Relaxed surfaces of ZnAu5Pd2 (P4mm)

Miller indices refer to the conventional cell with roughly a = 4.1 Å, c = 7.8 Å. A slab's termination, or an adsorbate's site, needn't be the most stable one. Unless it was free, the lattice is the bulk crystal's, which may come from another functional.

A (112) slab (20 Au, 8 Pd and 4 Zn atoms), relaxed in RPBE with the first 16 atoms held:
32
Lattice="5.8686 0 0 0 9.972 0 0 0 21.5716" pbc="T T F"
Au 2.934 2.973 5.894
Au 1.443 0.493 5.959
Au 4.426 0.493 5.959
Zn 0 3.088 5.997
Au 0 7.872 6.04
Au 2.934 7.873 6.013
Pd 1.477 5.372 6.077
Pd 4.391 5.372 6.077
Zn 2.934 4.879 8.262
Au 1.467 2.262 8.353
Au 4.401 2.262 8.353
Au 0 4.746 8.36
Pd 1.467 7.145 8.428
Pd 4.401 7.145 8.428
Au 0 9.626 8.437
Au 2.934 9.639 8.427
Zn 0 6.653 10.625
Au 1.467 4.034 10.697
Au 4.401 4.034 10.697
Au 2.934 6.51 10.744
Au 0 1.446 10.779
Au 2.934 1.422 10.773
Pd 1.46 8.907 10.794
Pd 4.408 8.907 10.794
Zn 2.934 8.365 12.958
Pd 1.477 0.682 13.092
Pd 4.391 0.682 13.092
Au 0 8.208 13.147
Au 0 3.182 13.212
Au 2.934 3.192 13.153
Au 1.454 5.75 13.155
Au 4.414 5.75 13.155

A (112) slab with H added as an adsorbate (20 Au, 1 H, 8 Pd and 4 Zn atoms), relaxed in RPBE with the first 16 atoms held:
33
Lattice="5.8686 0 0 0 9.972 0 0 0 21.5716" pbc="T T F"
Au 0 3.141 5.837
Pd 1.477 0.64 5.947
Pd 4.392 0.64 5.947
Au 2.934 3.153 5.888
Au 1.457 5.717 5.913
Au 4.412 5.717 5.913
Au 0 8.172 5.92
Zn 2.934 8.322 6.106
Au 0 1.394 8.272
Au 2.934 1.38 8.262
Au 1.467 3.989 8.346
Au 4.401 3.989 8.346
Au 2.934 6.472 8.34
Pd 1.467 8.872 8.272
Pd 4.401 8.872 8.272
Zn 0 6.606 8.437
Pd 1.469 7.103 10.648
Pd 4.4 7.103 10.648
Au 0 9.582 10.628
Au 2.934 9.571 10.637
Au 1.488 2.21 10.692
Au 4.381 2.21 10.692
Au 0 4.701 10.69
Zn 2.934 4.844 10.773
Zn 0 2.98 13.005
Pd 1.486 5.285 13.001
Pd 4.382 5.285 13.001
Au 0 7.795 13.017
Au 1.445 0.422 13.099
Au 4.423 0.422 13.099
Au 2.934 7.824 13.064
Au 2.934 2.849 13.241
H 2.934 4.657 13.908

A (112) slab with H added as an adsorbate (20 Au, 1 H, 8 Pd and 4 Zn atoms), relaxed in RPBE with the first 16 atoms held:
33
Lattice="5.8686 0 0 0 9.972 0 0 0 21.5716" pbc="T T F"
Au 2.934 2.973 5.894
Au 1.443 0.493 5.959
Au 4.426 0.493 5.959
Zn 0 3.088 5.997
Au 0 7.872 6.04
Au 2.934 7.873 6.013
Pd 1.477 5.372 6.077
Pd 4.391 5.372 6.077
Zn 2.934 4.879 8.262
Au 1.467 2.262 8.353
Au 4.401 2.262 8.353
Au 0 4.746 8.36
Pd 1.467 7.145 8.428
Pd 4.401 7.145 8.428
Au 0 9.626 8.437
Au 2.934 9.639 8.427
Zn 0 6.658 10.632
Au 1.466 4.042 10.689
Au 4.403 4.042 10.689
Au 2.934 6.518 10.737
Au 0 1.446 10.768
Au 2.934 1.417 10.776
Pd 1.454 8.906 10.809
Pd 4.415 8.906 10.809
Zn 2.934 8.347 12.947
Pd 1.488 0.711 13.116
Pd 4.381 0.711 13.116
Au 2.934 3.228 13.11
Au 1.448 5.781 13.136
Au 4.42 5.781 13.136
Au 0 3.213 13.201
Au 0 8.2 13.233
H 0 0.081 13.874

A (112) slab with H added as an adsorbate (20 Au, 1 H, 8 Pd and 4 Zn atoms), relaxed in RPBE with the first 16 atoms held:
33
Lattice="5.8686 0 0 0 9.972 0 0 0 21.5716" pbc="T T F"
Au 0 3.141 5.837
Pd 1.477 0.64 5.947
Pd 4.392 0.64 5.947
Au 2.934 3.153 5.888
Au 1.457 5.717 5.913
Au 4.412 5.717 5.913
Au 0 8.172 5.92
Zn 2.934 8.322 6.106
Au 0 1.394 8.272
Au 2.934 1.38 8.262
Au 1.467 3.989 8.346
Au 4.401 3.989 8.346
Au 2.934 6.472 8.34
Pd 1.467 8.872 8.272
Pd 4.401 8.872 8.272
Zn 0 6.606 8.437
Pd 1.469 7.106 10.639
Pd 4.399 7.106 10.639
Au 0 9.589 10.626
Au 1.484 2.206 10.68
Au 4.385 2.206 10.68
Au 0 4.699 10.695
Au 2.934 9.571 10.65
Zn 2.934 4.837 10.774
Zn 0 3.014 13.023
Pd 1.47 5.332 12.986
Pd 4.399 5.332 12.986
Au 0 7.854 13.008
Au 1.44 0.464 13.111
Au 4.429 0.464 13.111
Au 2.934 2.933 13.143
Au 2.934 7.883 13.101
H 2.934 6.027 13.777

A (112) slab with H added as an adsorbate (20 Au, 1 H, 8 Pd and 4 Zn atoms), relaxed in RPBE with the first 16 atoms held:
33
Lattice="5.8686 0 0 0 9.972 0 0 0 21.5716" pbc="T T F"
Au 2.934 2.973 5.894
Au 1.443 0.493 5.959
Au 4.426 0.493 5.959
Zn 0 3.088 5.997
Au 0 7.872 6.04
Au 2.934 7.873 6.013
Pd 1.477 5.372 6.077
Pd 4.391 5.372 6.077
Zn 2.934 4.879 8.262
Au 1.467 2.262 8.353
Au 4.401 2.262 8.353
Au 0 4.746 8.36
Pd 1.467 7.145 8.428
Pd 4.401 7.145 8.428
Au 0 9.626 8.437
Au 2.934 9.639 8.427
Zn 0 6.654 10.583
Au 1.459 4.05 10.712
Au 4.409 4.05 10.712
Au 0 1.441 10.767
Au 2.934 1.419 10.758
Au 2.934 6.511 10.768
Pd 1.451 8.898 10.795
Pd 4.418 8.898 10.795
Zn 2.934 8.384 12.939
Pd 1.473 0.663 13.078
Pd 4.395 0.663 13.078
Au 2.934 3.157 13.135
Au 0 3.121 13.21
Au 1.504 5.702 13.23
Au 4.365 5.702 13.23
Au 0 8.207 13.177
H 0 6.508 14.051

A (112) slab with S added as an adsorbate (20 Au, 8 Pd, 1 S and 4 Zn atoms), relaxed in RPBE with the first 16 atoms held:
33
Lattice="5.8686 0 0 0 9.972 0 0 0 21.5716" pbc="T T F"
Au 0 3.141 5.837
Pd 1.477 0.64 5.947
Pd 4.392 0.64 5.947
Au 2.934 3.153 5.888
Au 1.457 5.717 5.913
Au 4.412 5.717 5.913
Au 0 8.172 5.92
Zn 2.934 8.322 6.106
Au 0 1.394 8.272
Au 2.934 1.38 8.262
Au 1.467 3.989 8.346
Au 4.401 3.989 8.346
Au 2.934 6.472 8.34
Pd 1.467 8.872 8.272
Pd 4.401 8.872 8.272
Zn 0 6.606 8.437
Au 0 9.622 10.621
Au 1.487 2.249 10.658
Au 4.382 2.249 10.658
Au 0 4.725 10.717
Pd 1.469 7.133 10.651
Pd 4.4 7.133 10.651
Au 2.934 9.604 10.663
Zn 2.934 4.869 10.777
Zn 0 3.098 13.041
Pd 1.437 5.41 13.017
Pd 4.432 5.41 13.017
Au 0 7.975 13
Au 1.417 0.617 13.101
Au 4.451 0.617 13.101
Au 2.934 3.017 13.118
Au 2.934 8.12 13.13
S 2.934 6.213 14.588

A (112) slab with S added as an adsorbate (20 Au, 8 Pd, 1 S and 4 Zn atoms), relaxed in RPBE with the first 16 atoms held:
33
Lattice="5.8686 0 0 0 9.972 0 0 0 21.5716" pbc="T T F"
Au 2.934 2.973 5.894
Au 1.443 0.493 5.959
Au 4.426 0.493 5.959
Zn 0 3.088 5.997
Au 0 7.872 6.04
Au 2.934 7.873 6.013
Pd 1.477 5.372 6.077
Pd 4.391 5.372 6.077
Zn 2.934 4.879 8.262
Au 1.467 2.262 8.353
Au 4.401 2.262 8.353
Au 0 4.746 8.36
Pd 1.467 7.145 8.428
Pd 4.401 7.145 8.428
Au 0 9.626 8.437
Au 2.934 9.639 8.427
Zn 0 6.677 10.627
Au 1.47 4.023 10.664
Au 4.398 4.023 10.664
Au 2.934 6.502 10.737
Au 0 1.423 10.81
Au 2.934 1.413 10.781
Pd 1.474 8.912 10.812
Pd 4.394 8.912 10.812
Zn 2.934 8.057 13.024
Au 0 3.211 13.148
Au 2.934 3.222 13.11
Au 1.439 5.718 13.149
Au 4.43 5.718 13.149
Au 0 8.183 13.127
Pd 1.434 0.708 13.158
Pd 4.434 0.708 13.158
S 2.934 9.729 14.63

A (112) slab with S added as an adsorbate (20 Au, 8 Pd, 1 S and 4 Zn atoms), relaxed in RPBE with the first 16 atoms held:
33
Lattice="5.8686 0 0 0 9.972 0 0 0 21.5716" pbc="T T F"
Au 2.934 2.973 5.894
Au 1.443 0.493 5.959
Au 4.426 0.493 5.959
Zn 0 3.088 5.997
Au 0 7.872 6.04
Au 2.934 7.873 6.013
Pd 1.477 5.372 6.077
Pd 4.391 5.372 6.077
Zn 2.934 4.879 8.262
Au 1.467 2.262 8.353
Au 4.401 2.262 8.353
Au 0 4.746 8.36
Pd 1.467 7.145 8.428
Pd 4.401 7.145 8.428
Au 0 9.626 8.437
Au 2.934 9.639 8.427
Zn 0 6.657 10.645
Au 1.47 4.007 10.671
Au 4.399 4.007 10.671
Au 2.934 6.497 10.727
Au 0 1.417 10.787
Au 2.934 1.389 10.806
Pd 1.451 8.895 10.818
Pd 4.417 8.895 10.818
Zn 2.934 8.263 12.911
Au 2.934 3.205 13.121
Au 1.469 5.704 13.134
Au 4.4 5.704 13.134
Pd 1.523 0.687 13.154
Pd 4.346 0.687 13.154
Au 0 3.203 13.174
Au 0 8.072 13.268
S 0 0.01 14.73

A (112) slab (20 Au, 8 Pd and 4 Zn atoms), relaxed in RPBE with the first 16 atoms held:
32
Lattice="5.8686 0 0 0 9.972 0 0 0 21.5716" pbc="T T F"
Au 0 3.141 5.837
Pd 1.477 0.64 5.947
Pd 4.392 0.64 5.947
Au 2.934 3.153 5.888
Au 1.457 5.717 5.913
Au 4.412 5.717 5.913
Au 0 8.172 5.92
Zn 2.934 8.322 6.106
Au 0 1.394 8.272
Au 2.934 1.38 8.262
Au 1.467 3.989 8.346
Au 4.401 3.989 8.346
Au 2.934 6.472 8.34
Pd 1.467 8.872 8.272
Pd 4.401 8.872 8.272
Zn 0 6.606 8.437
Pd 1.473 7.137 10.641
Pd 4.396 7.137 10.641
Au 0 9.606 10.635
Au 2.934 9.602 10.642
Au 1.479 2.223 10.685
Au 4.389 2.223 10.685
Au 0 4.727 10.669
Zn 2.934 4.86 10.791
Zn 0 3.041 13.023
Pd 1.472 5.34 12.957
Pd 4.396 5.34 12.957
Au 0 7.844 13.026
Au 1.443 0.471 13.112
Au 4.426 0.471 13.112
Au 2.934 2.947 13.145
Au 2.934 7.85 13.059
